Relaxed structures from a DFT study of Mo on Rh's site in Rh (Fm-3m)

They can include metastable forms and reference structures, such as a clean host or a free molecule. Learned potentials proposed many of the starting structures, and made any amorphous part.

A periodic cell (MoRh215), relaxed in r2SCAN:
216
Lattice="0 11.4064 11.4064 11.4064 0 11.4064 11.4064 11.4064 0" pbc="T T T"
Mo 0 0 0
Rh 1.889 1.889 0
Rh 3.821 3.821 0
Rh 5.703 5.703 0
Rh 7.586 7.586 0
Rh 9.517 9.517 0
Rh 1.889 0 1.889
Rh 0 1.889 1.889
Rh 3.8 1.901 1.901
Rh 1.901 3.8 1.901
Rh 5.704 3.801 1.903
Rh 3.801 5.704 1.903
Rh 7.605 5.702 1.903
Rh 5.702 7.605 1.903
Rh 9.505 7.607 1.901
Rh 7.607 9.505 1.901
Rh 11.406 9.517 1.889
Rh 9.517 11.406 1.889
Rh 3.821 0 3.821
Rh 1.901 1.901 3.8
Rh 5.704 1.903 3.801
Rh 0 3.821 3.821
Rh 3.8 3.8 3.8
Rh 7.604 3.803 3.803
Rh 1.903 5.704 3.801
Rh 5.703 5.703 3.803
Rh 9.503 5.702 3.801
Rh 3.803 7.604 3.803
Rh 7.607 7.607 3.8
Rh 11.406 7.586 3.821
Rh 5.702 9.503 3.801
Rh 9.505 9.505 3.8
Rh 13.307 9.505 3.8
Rh 7.586 11.406 3.821
Rh 11.406 11.406 3.804
Rh 9.505 13.307 3.8
Rh 5.703 0 5.703
Rh 3.801 1.903 5.704
Rh 7.605 1.903 5.702
Rh 1.903 3.801 5.704
Rh 5.703 3.803 5.703
Rh 9.503 3.801 5.702
Rh 0 5.703 5.703
Rh 3.803 5.703 5.703
Rh 7.603 5.703 5.703
Rh 11.406 5.703 5.703
Rh 1.903 7.605 5.702
Rh 5.703 7.603 5.703
Rh 9.503 7.605 5.704
Rh 13.309 7.605 5.704
Rh 3.801 9.503 5.702
Rh 7.605 9.503 5.704
Rh 11.406 9.506 5.7
Rh 15.208 9.503 5.704
Rh 5.703 11.406 5.703
Rh 9.506 11.406 5.7
Rh 13.307 11.406 5.7
Rh 7.605 13.309 5.704
Rh 11.406 13.307 5.7
Rh 9.503 15.208 5.704
Rh 7.586 0 7.586
Rh 5.702 1.903 7.605
Rh 9.505 1.901 7.607
Rh 3.803 3.803 7.604
Rh 7.607 3.8 7.607
Rh 11.406 3.821 7.586
Rh 1.903 5.702 7.605
Rh 5.703 5.703 7.603
Rh 9.503 5.704 7.605
Rh 13.309 5.704 7.605
Rh 0 7.586 7.586
Rh 3.8 7.607 7.607
Rh 7.604 7.604 7.604
Rh 11.406 7.605 7.605
Rh 15.209 7.604 7.604
Rh 1.901 9.505 7.607
Rh 5.704 9.503 7.605
Rh 9.505 9.505 7.605
Rh 13.307 9.505 7.605
Rh 17.109 9.503 7.605
Rh 3.821 11.406 7.586
Rh 7.605 11.406 7.605
Rh 11.406 11.406 7.605
Rh 15.208 11.406 7.605
Rh 5.704 13.309 7.605
Rh 9.505 13.307 7.605
Rh 13.307 13.307 7.605
Rh 7.604 15.209 7.604
Rh 11.406 15.208 7.605
Rh 9.503 17.109 7.605
Rh 9.517 0 9.517
Rh 7.607 1.901 9.505
Rh 11.406 1.889 9.517
Rh 5.702 3.801 9.503
Rh 9.505 3.8 9.505
Rh 13.307 3.8 9.505
Rh 3.801 5.702 9.503
Rh 7.605 5.704 9.503
Rh 11.406 5.7 9.506
Rh 15.208 5.704 9.503
Rh 1.901 7.607 9.505
Rh 5.704 7.605 9.503
Rh 9.505 7.605 9.505
Rh 13.307 7.605 9.505
Rh 17.109 7.605 9.503
Rh 0 9.517 9.517
Rh 3.8 9.505 9.505
Rh 7.605 9.505 9.505
Rh 11.406 9.505 9.505
Rh 15.208 9.505 9.505
Rh 19.013 9.505 9.505
Rh 1.889 11.406 9.517
Rh 5.7 11.406 9.506
Rh 9.505 11.406 9.505
Rh 13.308 11.406 9.505
Rh 17.113 11.406 9.506
Rh 3.8 13.307 9.505
Rh 7.605 13.307 9.505
Rh 11.406 13.308 9.505
Rh 15.208 13.307 9.505
Rh 5.704 15.208 9.503
Rh 9.505 15.208 9.505
Rh 13.307 15.208 9.505
Rh 7.605 17.109 9.503
Rh 11.406 17.113 9.506
Rh 9.505 19.013 9.505
Rh 9.517 1.889 11.406
Rh 7.586 3.821 11.406
Rh 11.406 3.804 11.406
Rh 5.703 5.703 11.406
Rh 9.506 5.7 11.406
Rh 13.307 5.7 11.406
Rh 3.821 7.586 11.406
Rh 7.605 7.605 11.406
Rh 11.406 7.605 11.406
Rh 15.208 7.605 11.406
Rh 1.889 9.517 11.406
Rh 5.7 9.506 11.406
Rh 9.505 9.505 11.406
Rh 13.308 9.505 11.406
Rh 17.113 9.506 11.406
Rh 3.804 11.406 11.406
Rh 7.605 11.406 11.406
Rh 11.406 11.406 11.406
Rh 15.208 11.406 11.406
Rh 19.008 11.406 11.406
Rh 5.7 13.307 11.406
Rh 9.505 13.308 11.406
Rh 13.308 13.308 11.406
Rh 17.113 13.307 11.406
Rh 7.605 15.208 11.406
Rh 11.406 15.208 11.406
Rh 15.208 15.208 11.406
Rh 9.506 17.113 11.406
Rh 13.307 17.113 11.406
Rh 11.406 19.008 11.406
Rh 9.505 3.8 13.307
Rh 7.605 5.704 13.309
Rh 11.406 5.7 13.307
Rh 5.704 7.605 13.309
Rh 9.505 7.605 13.307
Rh 13.307 7.605 13.307
Rh 3.8 9.505 13.307
Rh 7.605 9.505 13.307
Rh 11.406 9.505 13.308
Rh 15.208 9.505 13.307
Rh 5.7 11.406 13.307
Rh 9.505 11.406 13.308
Rh 13.308 11.406 13.308
Rh 17.113 11.406 13.307
Rh 7.605 13.307 13.307
Rh 11.406 13.308 13.308
Rh 15.208 13.307 13.307
Rh 19.013 13.307 13.307
Rh 9.505 15.208 13.307
Rh 13.307 15.208 13.307
Rh 17.109 15.208 13.309
Rh 11.406 17.113 13.307
Rh 15.208 17.109 13.309
Rh 13.307 19.013 13.307
Rh 9.503 5.704 15.208
Rh 7.604 7.604 15.209
Rh 11.406 7.605 15.208
Rh 5.704 9.503 15.208
Rh 9.505 9.505 15.208
Rh 13.307 9.505 15.208
Rh 7.605 11.406 15.208
Rh 11.406 11.406 15.208
Rh 15.208 11.406 15.208
Rh 9.505 13.307 15.208
Rh 13.307 13.307 15.208
Rh 17.109 13.309 15.208
Rh 11.406 15.208 15.208
Rh 15.209 15.209 15.209
Rh 19.013 15.206 15.206
Rh 13.309 17.109 15.208
Rh 17.11 17.11 15.209
Rh 15.206 19.013 15.206
Rh 9.503 7.605 17.109
Rh 7.605 9.503 17.109
Rh 11.406 9.506 17.113
Rh 9.506 11.406 17.113
Rh 13.307 11.406 17.113
Rh 11.406 13.307 17.113
Rh 15.208 13.309 17.109
Rh 13.309 15.208 17.109
Rh 17.11 15.209 17.11
Rh 15.209 17.11 17.11
Rh 19.01 17.11 17.11
Rh 17.11 19.01 17.11
Rh 9.505 9.505 19.013
Rh 11.406 11.406 19.008
Rh 13.307 13.307 19.013
Rh 15.206 15.206 19.013
Rh 17.11 17.11 19.01
Rh 19.013 19.013 19.013
